Relaxed structures: Pm-3m FeNi3(100) on P42/nmc ZrO2(001)

1 cell of FeNi3(100) on 1 of ZrO2(001), with [001] along [100]; the film is strained by +2.6% and +2.6% in the plane and −2.9% along its normal. The learned potential PET-MAD placed the film on the substrate, for up to three pairs of terminations. DFT then relaxed up to 6 Å on each side of the interface, with the rest of the substrate held and the rest of the film rigid, and the same atoms of each slab alone.

The interface (4 Fe, 12 Ni, 14 O and 7 Zr atoms), relaxed in r2SCAN+rVV10:
37
Lattice="3.5958 0 0 0 3.5958 0 0 0 44.8" pbc="T T F"
O 1.779 0.008 6.81
Zr 1.781 1.804 7.757
O 3.58 1.808 8.694
O 1.781 0.009 9.427
Zr 3.577 0.001 10.397
O 3.589 1.799 11.402
O 1.796 0 12.007
Zr 1.798 1.798 13.016
O 0 1.798 14.057
O 1.798 0 14.576
Zr 0 0 15.617
O 0 1.798 16.658
O 1.798 0 17.176
Zr 1.798 1.798 18.218
O 0 1.811 19.234
O 1.8 0.011 19.796
Zr 0.002 3.582 20.81
O 0.011 1.787 21.798
O 1.81 3.552 22.448
Zr 1.81 1.759 23.406
O 0.012 1.39 24.258
Fe 0.011 1.295 26.131
Ni 1.809 3.077 26.298
Ni 1.809 1.281 27.899
Ni 0.011 3.083 27.899
Fe 0.011 1.283 29.577
Ni 1.809 3.081 29.588
Ni 1.809 1.283 31.272
Ni 0.011 3.081 31.272
Fe 0.011 1.283 32.974
Ni 1.809 3.081 32.974
Ni 1.809 1.283 34.676
Ni 0.011 3.081 34.676
Fe 0.011 1.283 36.378
Ni 1.809 3.081 36.378
Ni 1.809 1.283 38.081
Ni 0.011 3.081 38.081

The strained slab of Pm-3m FeNi3(100) alone (4 Fe and 12 Ni atoms), relaxed in r2SCAN+rVV10:
16
Lattice="3.5958 0 0 0 3.5958 0 0 0 25.6" pbc="T T F"
Fe 0.009 1.275 6.828
Ni 1.807 3.072 6.925
Ni 1.807 1.275 8.54
Ni 0.009 3.072 8.54
Fe 0.009 1.275 10.244
Ni 1.807 3.072 10.252
Ni 1.807 1.275 11.949
Ni 0.009 3.072 11.949
Fe 0.009 1.275 13.651
Ni 1.807 3.072 13.651
Ni 1.807 1.275 15.353
Ni 0.009 3.072 15.353
Fe 0.009 1.275 17.055
Ni 1.807 3.072 17.055
Ni 1.807 1.275 18.757
Ni 0.009 3.072 18.757

The strained slab of Pm-3m FeNi3(100) alone (4 Fe and 12 Ni atoms), relaxed in r2SCAN+rVV10:
16
Lattice="3.5958 0 0 0 3.5958 0 0 0 25.6" pbc="T T F"
Ni 0.906 1.249 6.915
Ni 2.704 3.047 6.914
Ni 2.704 1.249 8.545
Fe 0.906 3.047 8.503
Ni 0.906 1.249 10.252
Ni 2.704 3.047 10.252
Ni 2.704 1.249 11.949
Fe 0.906 3.047 11.949
Ni 0.906 1.249 13.651
Ni 2.704 3.047 13.651
Ni 2.704 1.249 15.353
Fe 0.906 3.047 15.353
Ni 0.906 1.249 17.055
Ni 2.704 3.047 17.055
Ni 2.704 1.249 18.757
Fe 0.906 3.047 18.757
